Relaxed structures from a DFT study of atomic Cl adsorbed on amorphous Al2O3 with 7.2 OH per nm²

They can include metastable forms and reference structures, such as a clean host or a free molecule. Learned potentials proposed many of the starting structures, and made any amorphous part.

A slab (Al36ClH14O61, net moment 1 μB), relaxed in r2SCAN+rVV10 with the first 52 atoms held:
112
Lattice="10.3634 0 0 -0.0736 10.699 0 0 0 29" pbc="T T F"
H 0.559 4.656 5
H 9.607 0.713 5.199
H 5.632 10.403 5.731
O 0.467 5.129 5.829
O 9.748 10.666 5.761
H 9.216 6.821 6.071
O 5.081 10.394 6.52
H 5.85 3.325 6.611
H 1.074 0.032 6.696
O 8.667 6.339 6.703
O 9.895 2.857 6.856
O 7.309 9.059 6.923
O 7.394 1.112 7.008
O 5.21 2.731 7.013
O 2.407 3.369 7.13
Al 9.449 4.684 7.081
Al 1.776 5.05 7.104
O 2.843 6.349 7.106
Al 8.641 10.293 7.097
O 1.708 0.529 7.281
Al 1.059 2.227 7.485
Al 5.694 1.061 7.626
O 7.882 4.029 7.639
O 9.609 8.793 7.656
Al 8.473 2.212 7.85
Al 5.698 9.097 7.78
Al 8.071 7.673 7.858
O 3.776 9.044 8.201
Al 3.864 3.176 8.336
O 0.419 4.942 8.326
O 9.387 0.712 8.424
Al 3.141 7.388 8.432
O 4.031 1.361 8.509
O 6.329 7.542 8.528
Al 2.936 10.63 8.5
O 5.972 10.427 8.972
Al 6.879 4.149 9.114
O 0.801 2.328 9.245
O 5.134 4.168 9.174
Al 10.305 8.272 9.16
O 1.593 7.613 9.329
O 9.011 7.104 9.36
O 7.605 2.534 9.503
O 2.728 4.054 9.619
Al 0.226 0.58 9.739
O 4.096 6.629 9.674
Al 0.954 4.024 9.782
O 1.936 10.629 9.955
O 7.274 5.504 10.122
Al 5.875 6.843 10.183
O 9.971 9.604 10.252
Al 4.009 4.947 10.604
Al 5.88 10.12 10.637
Al 8.895 5.935 10.707
O 10.072 4.562 10.964
Al 8.012 1.811 11.098
Al 1.984 7.28 11.08
O 9.737 1.322 11.198
O 6.364 8.449 11.19
O 4.379 10.545 11.482
O 6.873 0.546 11.587
O 2.468 5.652 11.56
O 5.234 5.972 11.62
O 0.271 7.433 11.671
Al 2.545 10.403 11.693
O 4.472 3.606 11.818
Al 10.095 9.141 11.901
O 2.744 8.529 12.066
O 7.592 3.107 12.192
O 2.283 1.462 12.257
O 8.626 5.932 12.519
O 0.886 10.239 12.53
Al 0.386 1.225 12.727
Al 3.489 2.543 12.805
Al 5.994 3.348 12.805
Al 9.712 4.374 12.833
Al 7.061 8.514 12.866
Al 5.341 0.236 13.026
O 8.811 8.62 12.958
Al 2.259 5.4 13.288
Al 5.13 6.158 13.323
O 0.187 2.894 13.372
O 5.051 1.913 13.495
Al 9.949 7.067 13.475
O 0.564 5.545 13.57
O 9.311 0.854 13.841
O 2.574 3.722 13.809
O 6.491 7.152 13.797
O 6.58 9.976 13.797
H 1.632 3.336 13.869
O 6.027 4.729 13.933
O 3.484 6.559 13.874
Al 2.843 8.362 13.941
O 3.822 10.053 13.863
Al 7.639 5.642 14.098
O 0.971 8.084 14.197
O 8.639 4.168 14.363
Al 9.17 2.494 14.671
Al 7.996 10.649 14.666
H 3.755 10.223 14.819
O 8.844 6.759 14.949
H 0.721 8.681 14.914
O 7.616 1.593 15.331
H 8.563 7.599 15.366
Cl 1.525 0.917 15.643
O 3.123 8.628 15.667
O 8.468 9.428 15.805
H 7.023 1.86 16.033
O 10.108 2.437 16.209
H 2.811 8.003 16.32
H 0.399 3.127 16.358
H 9.035 9.683 16.534

A slab (Al36ClH14O61, net moment 1 μB), relaxed in r2SCAN+rVV10 with the first 52 atoms held:
112
Lattice="10.3634 0 0 -0.0736 10.699 0 0 0 29" pbc="T T F"
H 0.559 4.656 5
H 9.607 0.713 5.199
H 5.632 10.403 5.731
O 0.467 5.129 5.829
O 9.748 10.666 5.761
H 9.216 6.821 6.071
O 5.081 10.394 6.52
H 5.85 3.325 6.611
H 1.074 0.032 6.696
O 8.667 6.339 6.703
O 9.895 2.857 6.856
O 7.309 9.059 6.923
O 7.394 1.112 7.008
O 5.21 2.731 7.013
O 2.407 3.369 7.13
Al 9.449 4.684 7.081
Al 1.776 5.05 7.104
O 2.843 6.349 7.106
Al 8.641 10.293 7.097
O 1.708 0.529 7.281
Al 1.059 2.227 7.485
Al 5.694 1.061 7.626
O 7.882 4.029 7.639
O 9.609 8.793 7.656
Al 8.473 2.212 7.85
Al 5.698 9.097 7.78
Al 8.071 7.673 7.858
O 3.776 9.044 8.201
Al 3.864 3.176 8.336
O 0.419 4.942 8.326
O 9.387 0.712 8.424
Al 3.141 7.388 8.432
O 4.031 1.361 8.509
O 6.329 7.542 8.528
Al 2.936 10.63 8.5
O 5.972 10.427 8.972
Al 6.879 4.149 9.114
O 0.801 2.328 9.245
O 5.134 4.168 9.174
Al 10.305 8.272 9.16
O 1.593 7.613 9.329
O 9.011 7.104 9.36
O 7.605 2.534 9.503
O 2.728 4.054 9.619
Al 0.226 0.58 9.739
O 4.096 6.629 9.674
Al 0.954 4.024 9.782
O 1.936 10.629 9.955
O 7.274 5.504 10.122
Al 5.875 6.843 10.183
O 9.971 9.604 10.252
Al 4.009 4.947 10.604
Al 5.89 10.117 10.639
Al 8.895 5.937 10.707
O 10.062 4.548 10.963
Al 8.01 1.819 11.094
Al 1.979 7.26 11.077
O 9.743 1.335 11.207
O 6.375 8.447 11.193
O 4.389 10.526 11.492
O 6.885 0.548 11.582
O 2.478 5.649 11.575
O 5.229 5.975 11.625
O 0.257 7.41 11.649
Al 2.551 10.403 11.691
O 4.502 3.572 11.773
Al 10.095 9.114 11.891
O 2.727 8.532 12.047
O 7.607 3.122 12.178
O 2.297 1.433 12.316
O 8.614 5.924 12.519
O 0.871 10.223 12.533
Al 0.386 1.203 12.715
Al 3.48 2.59 12.832
Al 5.997 3.336 12.789
Al 9.687 4.372 12.823
Al 7.063 8.508 12.876
Al 5.344 0.237 13.03
O 8.815 8.612 12.956
Al 2.271 5.36 13.317
Al 5.122 6.153 13.329
O 0.306 2.915 13.361
O 5.053 1.906 13.496
O 0.556 5.534 13.549
Al 9.946 7.048 13.477
H 1.252 3.249 13.671
O 2.624 3.745 13.808
O 6.484 7.149 13.806
O 6.599 9.988 13.795
O 9.348 0.934 13.882
O 6.032 4.721 13.922
O 3.478 6.601 13.882
Al 2.815 8.355 13.902
O 3.817 10.004 13.882
Al 7.635 5.623 14.099
O 0.963 8.072 14.185
O 8.654 4.131 14.34
Al 8.024 10.663 14.664
H 0.693 8.784 14.795
H 3.651 10.332 14.78
Al 9.161 2.503 14.86
O 8.839 6.736 14.946
O 7.601 1.568 15.386
H 8.564 7.579 15.365
O 3.058 8.558 15.726
O 8.509 9.425 15.774
Cl 1.538 10.464 16.067
H 7.087 1.74 16.176
O 10.091 2.405 16.3
H 2.524 8.005 16.306
H 9.192 9.655 16.41
H 0.528 2.903 16.459
